Relaxed surfaces of CrSCl (Pmmn)

Miller indices refer to the conventional cell with roughly a = 3.4 Å, b = 4.8 Å, c = 8.4 Å. A slab's termination, or an adsorbate's site, needn't be the most stable one. Unless it was free, the lattice is the bulk crystal's, which may come from another functional.

A (001) slab (4 Cl, 4 Cr and 4 S atoms, net moment 12 μB), relaxed in r2SCAN+rVV10:
12
Lattice="3.433 0 0 0 4.7638 0 0 0 26.8709" pbc="T T F"
Cl 2.575 1.191 7.118
Cr 0.858 1.191 8.746
S 0.858 3.573 9.147
S 2.575 1.191 10.393
Cr 2.575 3.573 10.791
Cl 0.858 3.573 12.413
Cl 2.575 1.191 14.458
Cr 0.858 1.191 16.08
S 0.858 3.573 16.477
S 2.575 1.191 17.724
Cr 2.575 3.573 18.125
Cl 0.858 3.573 19.753
